Relaxed structures from a DFT study of these cases:
- Sn on Ga's site with added H near the interface of amorphous SiO2 on amorphous InGaZnO4
- Sn on Ga's site near the interface of amorphous SiO2 on amorphous InGaZnO4

They can include metastable forms and reference structures, such as a clean host or a free molecule. Learned potentials proposed many of the starting structures, and made any amorphous part.

A periodic cell (Ga19HIn20O150Si35SnZn20), relaxed in r2SCAN:
246
Lattice="11 0 0 0 11 0 0 0 26.3236" pbc="T T T"
O 4.781 10.287 0.04
Si 9.336 10.049 0.118
O 7.643 9.945 0.17
O 9.786 0.522 0.437
O 6.747 1.873 0.382
O 1.551 7.469 0.522
Zn 8.87 2.124 0.613
O 4.658 3.731 0.56
Zn 0.459 5.761 0.625
Ga 6.308 0.144 0.722
O 2.179 2.51 0.738
O 2.142 10.443 0.82
In 5.398 5.781 0.899
O 9.549 6.005 0.995
O 6.626 7.46 1.166
O 10.002 9.01 1.204
In 8.623 7.536 1.905
Ga 0.937 8.676 1.933
Zn 3 3.872 2.003
In 1.937 0.999 2.21
O 9.068 3.193 2.189
O 1.075 4.719 2.233
O 6.096 10.742 2.479
O 4.324 5.382 2.665
Zn 4.67 9.333 2.703
O 2.756 8.423 2.828
Ga 10.696 3.591 2.894
O 6.027 2.797 3.098
O 0.003 7.437 3.105
O 0.784 10.212 3.151
O 0.483 1.995 3.341
O 3.564 10.906 3.321
Zn 7.904 2.443 3.5
O 3.168 2.516 3.461
Ga 5.592 4.462 3.735
Zn 3.702 6.959 3.75
O 8.18 8.473 3.697
Zn 7.451 10.231 3.833
In 5.092 1.175 3.997
O 7.044 5.574 3.958
Zn 0.807 5.869 3.984
Ga 2.311 9.813 4.147
O 8.624 0.733 4.203
O 5.176 8.182 4.262
O 10.346 4.5 4.523
In 10.696 0.551 4.649
In 9.987 8.125 4.801
Zn 6.859 7.351 4.886
O 2.478 6.1 4.974
Ga 2.608 2.184 5.196
O 6.217 10.836 5.261
O 1.808 0.526 5.409
O 7.351 2.958 5.449
O 4.803 4.484 5.399
In 8.309 4.863 5.532
O 2.737 8.981 5.695
O 10.563 9.797 5.783
O 4.318 1.847 5.928
O 8.642 6.905 5.898
Zn 5.064 9.314 5.969
O 0.272 6.946 6.077
In 7.988 1.101 6.333
O 10.175 1.797 6.304
O 1.919 3.538 6.318
Zn 10.902 3.606 6.261
Ga 3.256 4.944 6.299
Ga 1.989 7.483 6.497
Ga 5.696 3.36 6.637
O 6.205 7.901 6.952
O 9.57 4.698 7.312
In 2.062 10.451 7.264
O 6.803 4.708 7.386
O 3.248 6.411 7.447
Ga 10.046 6.579 7.464
O 6.208 1.726 7.586
O 4.276 10.124 7.601
O 8.165 10.425 7.566
Ga 4.542 0.939 7.715
Zn 10.066 9.752 7.669
O 4.082 3.87 7.871
Ga 7.525 8.723 7.952
O 1.569 8.562 8.083
O 2.775 1.273 8.232
Zn 5.209 6.735 8.196
Zn 10.455 1.63 8.323
O 9.243 8.045 8.306
O 8.578 2.142 8.44
Ga 2.428 3.056 8.442
O 0.369 10.937 8.456
Ga 8.024 3.942 8.553
O 0.407 6.115 8.739
O 0.6 3.215 8.839
Ga 6.929 1.403 9.353
In 2.177 7.068 9.453
Ga 10.758 4.677 9.65
O 4.228 7.768 9.576
O 5.075 0.74 9.699
O 6.865 8.953 9.685
Zn 4.936 4.069 9.755
O 6.72 3.224 9.883
O 8.886 5.001 9.858
In 4.802 9.675 9.865
O 5.908 5.825 10.023
Zn 0.937 9.806 10.062
O 3.206 3.143 10.243
O 3.224 5.752 10.687
O 2.82 10.23 10.758
O 7.652 0.651 10.866
In 8.397 9.635 10.941
O 10.293 10.457 10.851
In 3.153 1.227 10.978
Sn 7.658 6.03 11.146
O 1.307 8.149 11.129
O 0.443 5.016 11.337
Ga 4.686 6.768 11.278
O 9.702 2.588 11.426
Zn 2.289 4.304 11.521
O 9.05 7.418 11.617
Ga 10.549 0.996 11.843
In 7.67 2.608 11.812
O 1.25 1.717 11.944
H 6.5 7.073 12.021
O 4.687 8.591 12.054
O 5.641 2.514 12.337
In 0.142 6.955 12.376
O 7.529 4.611 12.537
Zn 10.477 3.908 12.63
In 2.655 9.018 12.748
O 7.556 9.507 12.854
O 3.551 1.128 13.073
O 4.505 5.731 13.066
O 9.89 0.12 13.412
O 2.137 6.924 13.423
Si 5.057 1.552 13.543
O 2.375 4.212 13.466
Ga 5.716 9.225 13.541
Zn 8.504 7.967 13.606
O 5.89 0.158 13.665
O 10.142 5.575 13.651
O 10.392 8.456 13.718
Zn 7.872 0.225 13.762
O 1.336 10.264 13.768
In 5.882 4.248 13.896
Si 3.058 5.66 13.894
In 1.849 2.084 13.989
O 8.155 2.131 14.023
O 10.793 2.735 14.144
Si 10.806 9.962 14.152
O 6.627 7.86 14.49
O 4.033 9.24 14.533
O 5.057 2.557 14.783
Si 9.404 2.591 14.982
Si 9.708 5.498 15.208
O 9.024 4.074 15.534
O 6.33 5.348 15.506
O 3.387 5.667 15.484
O 8.623 6.704 15.453
Si 6.966 6.777 15.658
O 10.343 10.095 15.715
O 2.071 2.046 15.967
O 0.004 5.7 16.136
Si 4.017 9.714 16.098
O 9.662 1.603 16.232
O 5.344 10.619 16.285
O 2.707 10.543 16.527
O 7.864 10.786 16.471
Si 9.465 0.057 16.665
Si 3.558 5.13 17.009
Si 2.435 1.038 17.14
O 4.393 3.771 17.056
O 6.617 7.39 17.107
O 4.194 8.484 17.117
Si 6.478 0.2 17.251
O 6.29 1.8 17.394
O 2.059 4.926 17.618
Si 0.557 5.519 17.633
Si 4.944 2.552 17.932
Si 5.212 7.513 17.907
O 3.756 1.455 18.005
O 4.388 6.132 17.984
O 1.231 0.977 18.219
O 9.886 10.8 18.192
O 0.58 7.008 18.279
O 10.559 4.572 18.497
O 6.434 10.543 18.733
Si 10.892 0.738 19.059
O 10.042 2.094 19.312
O 5.352 3.112 19.405
O 5.686 8.09 19.356
O 2.606 8.127 19.618
Si 1.162 7.395 19.722
Si 10.324 3.605 19.773
Si 5.849 9.618 19.917
O 3.118 3.998 20.432
O 4.333 9.993 20.372
O 0.261 0.045 20.462
O 0.162 8.407 20.492
O 1.356 6.041 20.573
O 0.649 3.533 20.682
Si 4.702 3.858 20.663
O 9.112 4.152 20.724
O 5.243 5.377 20.862
Si 3.325 8.844 20.89
Si 1.779 4.581 21.092
Si 0.593 9.734 21.331
O 6.734 9.771 21.254
O 2.162 9.594 21.725
O 4.046 7.676 21.773
O 4.979 3.013 22.013
Si 5.01 6.413 22.082
Si 8.831 3.96 22.306
O 6.486 6.943 22.429
O 7.556 3.01 22.539
O 1.929 4.711 22.689
O 10.806 9.82 22.716
Si 6.743 10.349 22.789
O 6.069 0.82 22.867
O 8.901 8.018 22.864
Si 6.114 2.419 22.991
O 10.174 3.417 23.02
O 8.534 5.389 23.081
O 8.318 10.581 23.14
O 4.378 5.563 23.339
Si 7.847 6.872 23.252
Si 9.432 9.456 23.433
O 6.064 9.344 23.833
Si 2.923 5.061 23.898
O 5.779 2.878 24.511
Si 10.59 3.416 24.593
O 2.355 6.354 24.711
O 0.762 2.331 24.828
O 2.975 3.704 24.797
O 7.568 6.921 24.858
O 9.725 9.386 25.012
O 3.024 0.928 25.133
O 2.835 9.086 25.082
O 10.926 4.904 25.196
O 9.154 3.14 25.336
Si 2.27 2.368 25.443
In 8.719 5.243 25.628
In 6.175 8.451 25.648
Si 2.747 7.572 25.707
Si 3.176 10.475 25.898
Si 5.964 3.193 26.086
O 4.301 7.269 26.18
O 6.892 4.534 26.31

A periodic cell (Ga19HIn20O150Si35SnZn20), relaxed in r2SCAN:
246
Lattice="11 0 0 0 11 0 0 0 26.3236" pbc="T T T"
O 4.79 10.283 0.029
Si 9.344 10.041 0.105
O 7.651 9.945 0.154
O 9.801 0.515 0.412
O 6.758 1.873 0.362
O 1.557 7.467 0.509
Zn 8.876 2.111 0.589
O 4.668 3.732 0.555
Zn 0.474 5.753 0.602
Ga 6.318 0.145 0.702
O 2.193 2.498 0.722
O 2.152 10.437 0.793
In 5.418 5.782 0.895
O 9.563 5.992 0.981
O 6.648 7.457 1.159
O 10.008 9.008 1.196
In 8.648 7.524 1.9
Ga 0.941 8.671 1.919
Zn 3.018 3.866 1.98
In 1.951 0.988 2.188
O 9.087 3.161 2.173
O 1.092 4.707 2.206
O 6.109 10.746 2.458
O 4.338 5.378 2.655
Zn 4.676 9.338 2.667
O 2.757 8.422 2.808
Ga 10.715 3.572 2.867
O 6.054 2.801 3.072
O 10.999 7.435 3.092
O 0.804 10.221 3.116
O 0.523 1.995 3.347
O 3.576 10.904 3.296
O 3.206 2.518 3.449
Zn 7.928 2.415 3.492
Ga 5.602 4.453 3.724
Zn 3.714 6.963 3.718
O 8.195 8.468 3.692
Zn 7.456 10.226 3.813
O 7.056 5.565 3.937
In 5.099 1.189 3.963
Zn 0.807 5.857 3.952
Ga 2.32 9.812 4.131
O 8.658 0.7 4.188
O 5.192 8.183 4.218
O 10.351 4.484 4.484
In 10.724 0.526 4.632
In 9.986 8.111 4.806
O 2.491 6.089 4.935
Zn 6.87 7.346 4.851
Ga 2.635 2.178 5.178
O 6.209 10.855 5.221
O 1.854 0.517 5.392
O 7.364 2.909 5.427
O 4.832 4.484 5.4
In 8.304 4.837 5.509
O 2.79 8.962 5.663
O 10.765 9.738 5.737
O 4.344 1.852 5.932
O 8.641 6.884 5.898
Zn 5.08 9.36 5.907
O 0.269 6.881 6.038
Zn 10.931 3.578 6.196
In 8.004 1.071 6.328
O 10.22 1.768 6.29
O 1.944 3.53 6.294
Ga 3.264 4.927 6.264
Ga 1.967 7.476 6.425
Ga 5.7 3.329 6.645
O 6.231 7.94 6.883
In 2.082 10.435 7.237
O 9.594 4.641 7.25
O 8.283 10.277 7.302
O 6.864 4.628 7.36
O 3.2 6.401 7.407
Ga 10.055 6.522 7.443
O 6.221 1.671 7.606
Zn 10.161 9.691 7.604
O 4.282 10.097 7.603
Ga 4.55 0.913 7.719
O 4.109 3.885 7.888
Ga 7.592 8.675 7.93
Zn 4.982 7.023 7.971
O 1.557 8.536 8.008
O 2.795 1.263 8.235
Zn 10.494 1.59 8.299
O 9.326 8.028 8.284
O 8.59 2.013 8.415
Ga 2.478 3.053 8.449
Ga 8.114 3.835 8.467
O 0.408 10.902 8.457
O 0.405 6.056 8.719
O 0.655 3.153 8.841
H 7.519 6.751 9.268
Ga 6.891 1.4 9.405
In 2.089 7.114 9.44
O 4.223 7.733 9.572
O 6.876 9.195 9.584
O 5.046 0.744 9.735
Ga 10.845 4.598 9.667
O 6.749 3.243 9.832
Zn 4.96 4.075 9.82
O 9.012 4.708 9.858
In 4.794 9.662 9.894
Zn 0.918 9.875 10.107
O 3.209 3.183 10.27
O 5.736 5.666 10.662
O 2.993 5.851 10.772
Sn 7.742 5.992 10.823
O 2.827 10.23 10.802
O 7.636 0.72 10.941
O 10.263 10.518 10.851
In 3.16 1.246 10.984
In 8.373 9.69 10.955
O 1.237 8.203 11.132
O 0.403 5.038 11.372
Ga 4.469 6.749 11.398
O 9.73 2.607 11.461
Zn 2.239 4.291 11.565
O 8.897 7.436 11.652
In 7.704 2.741 11.78
Ga 10.549 1.027 11.879
O 1.262 1.727 11.953
O 4.705 8.561 12.054
O 5.67 2.604 12.312
In 0.105 6.98 12.386
O 7.613 4.782 12.465
Zn 10.418 3.962 12.67
In 2.625 9.043 12.768
O 7.512 9.54 12.855
O 3.563 1.227 13.07
O 4.42 5.816 13.161
O 9.859 0.149 13.424
Si 5.073 1.649 13.533
O 2.316 4.262 13.512
O 2.075 6.983 13.471
Ga 5.704 9.274 13.549
Zn 8.45 7.954 13.583
O 5.87 0.229 13.659
Zn 7.844 0.312 13.668
O 10.151 5.622 13.694
O 10.334 8.489 13.693
In 5.906 4.356 13.791
O 1.297 10.283 13.771
In 1.842 2.133 14.001
O 8.149 2.207 14.001
Si 2.977 5.707 13.968
O 10.784 2.759 14.16
Si 10.765 9.98 14.156
O 6.584 7.825 14.422
O 4.018 9.289 14.515
O 5.076 2.677 14.747
Si 9.389 2.625 14.99
Si 9.693 5.541 15.241
O 6.315 5.351 15.484
O 8.593 6.736 15.475
O 9.027 4.106 15.56
O 3.291 5.721 15.553
Si 6.933 6.788 15.637
O 10.32 10.105 15.721
O 2.072 2.094 15.977
Si 3.991 9.745 16.092
O 9.627 1.616 16.228
O 10.987 5.749 16.17
O 5.334 10.619 16.289
O 2.687 10.585 16.509
O 7.846 10.79 16.5
Si 9.442 0.071 16.67
Si 2.425 1.073 17.141
O 4.358 3.8 17.073
Si 3.51 5.151 17.056
O 6.553 7.428 17.064
O 4.132 8.499 17.098
Si 6.46 0.223 17.255
O 6.269 1.825 17.367
O 2.022 4.93 17.682
Si 0.528 5.545 17.667
Si 4.932 2.576 17.927
Si 5.165 7.545 17.893
O 3.75 1.472 18.007
O 4.353 6.16 18.013
O 1.22 1.01 18.217
O 9.884 10.817 18.194
O 0.563 7.034 18.311
O 10.513 4.6 18.511
O 6.402 10.595 18.748
Si 10.887 0.755 19.061
O 10.032 2.106 19.321
O 5.661 8.131 19.33
O 5.356 3.125 19.399
O 2.599 8.156 19.637
Si 1.16 7.415 19.748
Si 10.305 3.619 19.778
Si 5.833 9.647 19.919
O 3.116 3.999 20.427
O 4.324 10.017 20.4
O 0.275 0.058 20.458
O 0.158 8.421 20.522
O 1.369 6.059 20.592
O 0.64 3.556 20.673
Si 4.701 3.866 20.658
O 9.094 4.158 20.731
O 5.236 5.388 20.856
Si 3.322 8.862 20.913
Si 1.78 4.589 21.09
Si 0.594 9.757 21.344
O 6.733 9.773 21.25
O 4.051 7.687 21.781
O 2.159 9.607 21.753
O 4.982 3.018 22.005
Si 5.012 6.42 22.08
Si 8.827 3.956 22.312
O 6.493 6.941 22.42
O 7.556 3.003 22.548
O 1.936 4.702 22.688
O 10.795 9.857 22.72
O 8.908 8.018 22.848
Si 6.733 10.346 22.787
O 6.059 0.817 22.861
Si 6.108 2.416 22.986
O 10.178 3.411 23.009
O 8.537 5.386 23.091
Si 7.853 6.874 23.245
O 8.304 10.576 23.152
O 4.385 5.564 23.335
Si 9.427 9.457 23.428
O 6.049 9.338 23.826
Si 2.933 5.055 23.894
O 5.769 2.876 24.504
Si 10.601 3.411 24.581
O 2.367 6.345 24.711
O 0.772 2.325 24.813
O 2.988 3.696 24.788
O 7.577 6.929 24.851
O 9.727 9.364 25.005
O 3.036 0.92 25.108
O 2.851 9.076 25.064
O 10.939 4.9 25.178
O 9.165 3.139 25.325
Si 2.281 2.358 25.426
In 8.729 5.241 25.612
In 6.185 8.448 25.642
Si 2.759 7.568 25.701
Si 3.188 10.468 25.875
Si 5.97 3.193 26.075
O 4.312 7.268 26.183
O 6.899 4.534 26.29

A periodic cell (Ga19HIn20O150Si35SnZn20, charge +2), relaxed in r2SCAN:
246
Lattice="11 0 0 0 11 0 0 0 26.3236" pbc="T T T"
O 6.908 4.558 0.008
Si 9.352 10.081 0.08
O 4.763 10.308 0.114
O 7.659 9.984 0.199
O 9.839 0.55 0.369
O 6.777 1.912 0.466
Zn 8.908 2.132 0.454
Zn 0.485 5.839 0.512
O 1.599 7.503 0.499
O 4.694 3.737 0.63
Ga 6.313 0.165 0.736
O 2.176 2.502 0.731
O 2.106 10.408 0.815
In 5.442 5.819 0.925
O 9.58 6.06 0.967
O 6.652 7.511 1.153
O 10.054 9.075 1.171
In 8.655 7.62 1.843
Ga 0.985 8.779 1.846
Zn 3.056 3.888 1.941
O 9.169 3.255 2.023
O 1.159 4.776 2.115
In 1.951 1.01 2.191
O 6.104 10.847 2.52
Ga 10.804 3.629 2.73
O 4.346 5.442 2.688
Zn 4.676 9.417 2.674
O 2.801 8.494 2.818
O 0.054 7.522 3.045
Zn 7.975 2.412 3.189
O 0.784 10.269 3.157
O 0.522 2.052 3.315
O 3.56 10.975 3.332
O 6.162 2.881 3.374
O 3.24 2.589 3.46
O 8.218 8.603 3.627
Zn 3.752 7.046 3.749
Ga 5.573 4.56 3.802
O 7.033 5.688 3.826
Zn 0.917 5.958 3.795
Zn 7.472 10.336 3.856
In 5.08 1.238 4.04
Ga 2.312 9.855 4.133
O 8.593 0.913 4.216
O 5.208 8.294 4.286
O 10.461 4.55 4.361
In 10.689 0.656 4.649
In 10.035 8.238 4.715
Zn 6.904 7.476 4.842
O 2.472 6.197 4.932
In 8.526 4.988 5.099
Ga 2.617 2.246 5.174
O 6.268 10.965 5.321
O 1.777 0.616 5.414
O 4.808 4.642 5.479
O 2.716 9.08 5.71
O 8.648 6.975 5.754
O 10.474 9.914 5.757
O 4.302 1.928 5.963
O 7.441 3.354 5.979
O 0.264 7.08 6.049
Zn 5.107 9.389 6.001
Zn 10.931 3.646 6.158
O 10.124 1.89 6.314
O 1.893 3.607 6.252
Ga 3.168 5.027 6.275
In 7.912 1.233 6.359
Ga 1.974 7.578 6.48
Ga 5.626 3.58 6.794
O 6.23 8.004 6.992
O 9.574 4.834 7.063
In 2.024 10.539 7.26
O 3.189 6.485 7.425
Ga 10.044 6.687 7.4
Zn 10.008 9.862 7.638
O 4.286 10.19 7.612
O 8.112 10.554 7.638
Ga 4.516 1.012 7.746
O 6.111 1.928 7.711
O 3.947 3.967 7.928
O 6.465 4.943 7.871
Ga 8.13 4.067 8.025
Ga 7.52 8.826 8.015
Zn 5.27 6.677 8.129
O 1.559 8.656 8.116
O 9.237 8.123 8.247
O 2.746 1.31 8.259
Zn 10.386 1.687 8.327
O 0.322 0.008 8.457
O 8.502 2.276 8.453
Ga 2.378 3.077 8.495
O 0.373 6.169 8.702
O 0.56 3.257 8.822
Ga 6.886 1.655 9.428
In 2.17 7.11 9.408
O 4.271 7.697 9.542
Ga 10.77 4.729 9.623
O 8.912 4.892 9.602
O 5.037 0.758 9.746
Zn 4.833 4.149 9.782
O 6.913 8.96 9.796
In 4.793 9.649 9.793
Zn 0.898 9.79 10.031
O 6.635 3.346 10.241
O 3.164 3.136 10.298
O 5.776 5.82 10.456
O 3.028 5.779 10.759
O 2.817 10.195 10.752
O 10.276 10.506 10.849
O 7.52 0.73 10.862
In 3.194 1.2 11.008
Sn 7.512 5.102 10.988
H 7.667 7.527 10.996
In 8.332 9.886 11.033
O 1.271 8.13 11.154
O 0.336 4.982 11.364
Ga 4.48 6.738 11.39
O 9.567 2.518 11.549
Zn 2.19 4.234 11.564
O 8.226 6.954 11.562
Ga 10.562 1 11.928
O 1.258 1.733 11.979
O 4.675 8.494 12.075
In 7.592 2.292 12.211
O 5.514 2.383 12.499
In 0.343 6.841 12.505
Zn 10.356 3.872 12.671
In 2.66 9.099 12.737
O 7.516 4.371 12.804
O 7.54 9.398 12.91
O 3.461 0.893 13.138
O 4.473 5.635 13.12
O 9.765 0.025 13.388
O 2.3 4.197 13.515
O 2.189 6.919 13.514
Zn 8.356 7.68 13.497
O 10.208 8.347 13.476
Ga 5.685 9.098 13.57
O 5.875 0.038 13.722
Si 4.936 1.369 13.663
O 10.097 5.553 13.664
O 1.192 10.121 13.743
In 1.836 2.067 14.047
Si 3.047 5.606 13.97
O 10.741 2.624 14.124
In 5.72 4.083 14.054
Si 10.656 9.812 14.062
Zn 7.815 10.982 14.188
O 8.094 1.943 14.28
O 6.519 7.606 14.384
O 4.009 9.175 14.544
O 4.848 2.375 14.902
Si 9.427 2.482 15.078
Si 9.686 5.437 15.244
O 3.4 5.587 15.54
O 8.556 6.605 15.454
O 9.078 3.982 15.591
O 6.315 5.183 15.604
O 10.185 9.88 15.635
Si 6.899 6.644 15.655
O 1.994 2.043 16.024
O 10.992 5.698 16.136
Si 3.984 9.662 16.112
O 9.789 1.456 16.267
O 5.341 10.53 16.302
O 7.846 10.765 16.409
O 2.687 10.538 16.461
Si 9.48 10.917 16.662
O 6.534 7.375 17.036
O 4.363 3.72 17.128
Si 3.532 5.079 17.086
O 4.118 8.444 17.147
Si 2.406 0.997 17.157
Si 6.459 0.154 17.262
O 6.263 1.749 17.401
O 2.023 4.9 17.651
Si 0.518 5.49 17.651
Si 5.171 7.484 17.915
O 3.737 1.384 18.017
Si 4.92 2.487 17.983
O 4.369 6.096 18.028
O 1.216 0.861 18.235
O 9.887 10.663 18.184
O 0.521 6.968 18.311
O 10.516 4.507 18.459
O 6.481 10.49 18.729
Si 10.861 0.654 19.058
O 10.02 2.022 19.262
O 5.704 8.057 19.339
O 5.337 3.022 19.458
O 2.57 8.09 19.61
Si 10.299 3.535 19.738
Si 1.131 7.351 19.748
Si 5.85 9.583 19.913
O 4.322 9.958 20.313
O 3.107 3.957 20.442
O 0.146 8.361 20.535
O 0.202 10.997 20.478
O 0.633 3.483 20.638
O 1.34 5.993 20.586
Si 4.689 3.821 20.692
O 9.079 4.083 20.675
O 5.238 5.343 20.848
Si 3.309 8.823 20.861
Si 1.755 4.526 21.092
Si 0.585 9.701 21.349
O 6.708 9.76 21.26
O 4.036 7.659 21.741
O 2.164 9.59 21.704
O 4.959 3.018 22.069
Si 4.998 6.396 22.053
Si 8.818 3.951 22.265
O 6.464 6.947 22.409
O 7.549 3.008 22.555
O 1.912 4.648 22.697
O 10.825 9.797 22.749
O 8.882 8.023 22.822
Si 6.741 10.357 22.784
O 6.063 0.822 22.878
Si 6.113 2.418 23.018
O 10.19 3.437 22.954
O 8.531 5.393 23.014
O 8.322 10.587 23.113
Si 7.839 6.865 23.204
O 4.365 5.552 23.314
Si 9.419 9.447 23.407
O 6.061 9.368 23.846
Si 2.922 5.042 23.883
Si 10.599 3.46 24.522
O 5.8 2.854 24.558
O 2.365 6.341 24.703
O 0.757 2.37 24.81
O 2.999 3.703 24.818
O 7.57 6.913 24.82
O 9.673 9.357 24.995
O 3.002 0.916 25.144
O 10.918 4.946 25.139
O 2.881 9.087 25.065
O 9.141 3.195 25.239
Si 2.262 2.37 25.429
In 8.728 5.278 25.608
In 6.203 8.451 25.624
Si 2.789 7.568 25.676
Si 3.172 10.467 25.901
Si 5.985 3.213 26.118
O 4.34 7.26 26.155

A periodic cell (Ga19HIn20O150Si35SnZn20, charge +2), relaxed in r2SCAN:
246
Lattice="11 0 0 0 11 0 0 0 26.3236" pbc="T T T"
O 6.894 4.543 -0.002
Si 9.338 10.094 0.122
O 4.742 10.28 0.105
O 7.645 9.974 0.204
O 6.738 1.895 0.422
O 9.794 0.551 0.515
O 1.564 7.467 0.514
Zn 8.863 2.151 0.561
O 4.657 3.746 0.574
Zn 0.457 5.783 0.565
Ga 6.289 0.157 0.726
O 2.148 2.505 0.72
O 2.083 10.405 0.812
In 5.414 5.802 0.904
O 9.551 6.02 0.986
O 6.628 7.49 1.164
O 10.022 9.029 1.174
Zn 3.024 3.873 1.938
In 8.626 7.577 1.862
Ga 0.927 8.731 1.867
In 1.877 0.999 2.172
O 9.102 3.224 2.161
O 1.087 4.737 2.197
O 6.053 10.811 2.501
Zn 4.607 9.394 2.642
O 4.315 5.42 2.673
O 2.726 8.462 2.824
Ga 10.728 3.612 2.862
O 10.997 7.481 3.084
O 0.725 10.249 3.147
O 6.044 2.859 3.201
O 3.499 10.945 3.322
O 0.515 2.044 3.404
Zn 7.887 2.454 3.383
O 3.179 2.557 3.43
Zn 3.685 7.004 3.727
O 8.179 8.557 3.657
Ga 5.561 4.529 3.772
Zn 7.419 10.3 3.83
O 7.024 5.644 3.898
Zn 0.837 5.914 3.867
In 5.027 1.225 3.984
Ga 2.251 9.835 4.133
O 8.556 0.845 4.228
O 5.146 8.258 4.244
O 10.384 4.521 4.515
In 10.631 0.601 4.656
Zn 6.857 7.434 4.808
In 9.985 8.175 4.763
O 2.431 6.152 4.956
Ga 2.515 2.195 5.116
In 8.425 4.941 5.317
O 6.205 10.942 5.289
O 1.721 0.551 5.413
O 4.779 4.604 5.448
O 7.291 3.194 5.676
O 2.647 9.025 5.705
O 8.617 6.952 5.842
O 10.477 9.85 5.786
O 4.218 1.873 5.899
Zn 5.067 9.372 5.922
O 0.227 7.019 6.112
Ga 3.141 4.941 6.249
O 10.056 1.823 6.342
O 1.833 3.538 6.269
Zn 10.819 3.612 6.322
In 7.873 1.204 6.351
Ga 1.946 7.516 6.495
Ga 5.651 3.53 6.721
O 6.209 7.982 6.905
In 1.966 10.47 7.246
O 9.401 4.781 7.311
O 3.205 6.419 7.41
Ga 10.01 6.617 7.467
Ga 4.487 0.964 7.611
O 6.09 1.868 7.638
Zn 9.964 9.828 7.648
O 4.274 10.134 7.567
O 8.069 10.507 7.629
O 6.447 4.951 7.785
O 3.936 3.88 7.856
Zn 5.22 6.626 7.93
Ga 7.505 8.764 7.941
O 2.737 1.216 8.235
O 1.632 8.585 8.18
O 9.214 8.08 8.305
Zn 10.3 1.615 8.357
Ga 2.342 2.991 8.38
O 8.449 2.261 8.494
O 0.286 10.95 8.475
Ga 7.936 4.076 8.577
O 0.519 3.193 8.735
O 0.447 6.108 8.715
Ga 6.81 1.531 9.404
In 2.312 6.966 9.413
O 4.397 7.61 9.515
Ga 10.857 4.659 9.638
O 5.045 0.702 9.705
Zn 4.801 4.034 9.723
O 6.877 8.884 9.74
In 4.74 9.618 9.711
O 9.003 4.923 9.92
O 6.621 3.379 10.006
Zn 0.916 9.635 9.982
O 3.089 3.039 10.197
H 6.663 7.543 10.302
O 3.581 5.525 10.569
O 2.825 10.12 10.717
O 7.626 0.69 10.831
O 6.487 6.6 10.752
In 3.123 1.129 10.903
O 10.33 10.348 10.897
In 8.369 9.724 10.988
O 1.442 8.006 11.113
O 0.584 4.971 11.316
Ga 4.706 6.748 11.425
O 9.735 2.516 11.489
Zn 2.435 4.244 11.549
Sn 8.162 5.808 11.479
O 9.189 7.419 11.769
Ga 10.575 0.903 11.878
In 7.714 2.508 11.942
O 1.267 1.642 11.971
O 4.741 8.528 12.065
O 5.684 2.466 12.432
In 0.301 6.907 12.459
Zn 10.766 3.754 12.627
O 7.529 4.508 12.733
In 2.727 9.059 12.75
O 7.638 9.464 12.928
O 3.596 0.951 12.985
O 4.579 5.689 13.1
O 2.251 6.903 13.431
O 9.918 0.038 13.457
Si 5.057 1.421 13.544
O 2.435 4.18 13.469
O 10.188 5.476 13.582
Ga 5.768 9.147 13.564
O 5.946 0.071 13.678
Zn 8.65 8.014 13.736
O 10.569 8.41 13.809
O 1.406 10.321 13.806
Si 3.12 5.612 13.93
Zn 7.903 0.131 14.04
In 1.896 1.813 14.025
In 5.804 4.094 14.035
O 8.203 2.053 14.095
O 10.873 2.635 14.172
Si 10.888 9.944 14.219
O 6.639 7.666 14.355
O 4.077 9.189 14.533
O 4.926 2.384 14.815
Si 9.48 2.541 15.012
Si 9.778 5.443 15.168
O 8.668 6.648 15.37
O 9.105 4.031 15.529
O 3.48 5.612 15.5
O 6.413 5.218 15.554
Si 7 6.676 15.606
O 10.416 10.072 15.773
O 2.081 1.967 15.99
O 0.07 5.693 16.082
Si 4.06 9.651 16.113
O 9.734 1.577 16.277
O 5.403 10.537 16.279
O 7.91 10.786 16.389
O 2.752 10.484 16.524
Si 9.516 0.037 16.707
Si 3.606 5.087 17.043
O 6.656 7.372 17.012
O 4.401 3.703 17.064
O 4.229 8.409 17.11
Si 6.52 0.16 17.241
Si 2.456 0.964 17.173
O 6.301 1.753 17.385
O 2.094 4.939 17.614
Si 0.584 5.52 17.61
Si 5.285 7.463 17.889
O 3.776 1.389 18.03
Si 4.957 2.494 17.96
O 4.486 6.069 17.988
O 1.237 0.875 18.227
O 0.581 7.008 18.249
O 9.859 10.777 18.244
O 10.58 4.561 18.448
O 6.535 10.49 18.707
Si 10.895 0.72 19.091
O 10.07 2.096 19.282
O 5.791 8.047 19.316
O 5.365 3.068 19.422
O 2.623 8.102 19.574
Si 10.345 3.61 19.744
Si 1.167 7.396 19.696
Si 5.912 9.577 19.893
O 4.379 9.944 20.282
O 3.144 4.038 20.407
O 0.253 0.062 20.508
O 0.185 8.428 20.461
O 0.674 3.535 20.645
O 1.343 6.045 20.554
Si 4.72 3.85 20.668
O 9.129 4.161 20.688
Si 3.355 8.824 20.836
O 5.304 5.353 20.867
Si 1.792 4.591 21.071
Si 0.628 9.731 21.332
O 6.753 9.756 21.25
O 4.07 7.657 21.724
O 2.209 9.598 21.674
O 4.956 3.01 22.029
Si 5.034 6.404 22.068
Si 8.833 3.983 22.27
O 6.492 6.969 22.439
O 7.543 3.055 22.515
O 1.94 4.706 22.671
O 10.871 9.782 22.737
O 6.102 0.836 22.841
Si 6.784 10.37 22.77
O 8.917 8.041 22.876
Si 6.12 2.432 22.983
O 10.173 3.425 22.984
O 8.553 5.412 23.054
O 8.367 10.612 23.081
Si 7.864 6.889 23.241
O 4.387 5.562 23.327
Si 9.462 9.482 23.418
Si 2.936 5.046 23.88
O 6.113 9.394 23.852
O 5.794 2.869 24.519
Si 10.581 3.422 24.554
O 2.367 6.324 24.719
O 0.745 2.329 24.805
O 2.98 3.683 24.781
O 7.582 6.927 24.854
O 9.717 9.464 25.007
O 2.999 0.907 25.146
O 2.84 9.072 25.074
O 10.915 4.905 25.173
O 9.138 3.15 25.295
Si 2.251 2.358 25.418
In 8.719 5.253 25.61
In 6.192 8.454 25.631
Si 2.759 7.556 25.695
Si 3.148 10.454 25.901
Si 5.962 3.206 26.087
O 4.315 7.272 26.175
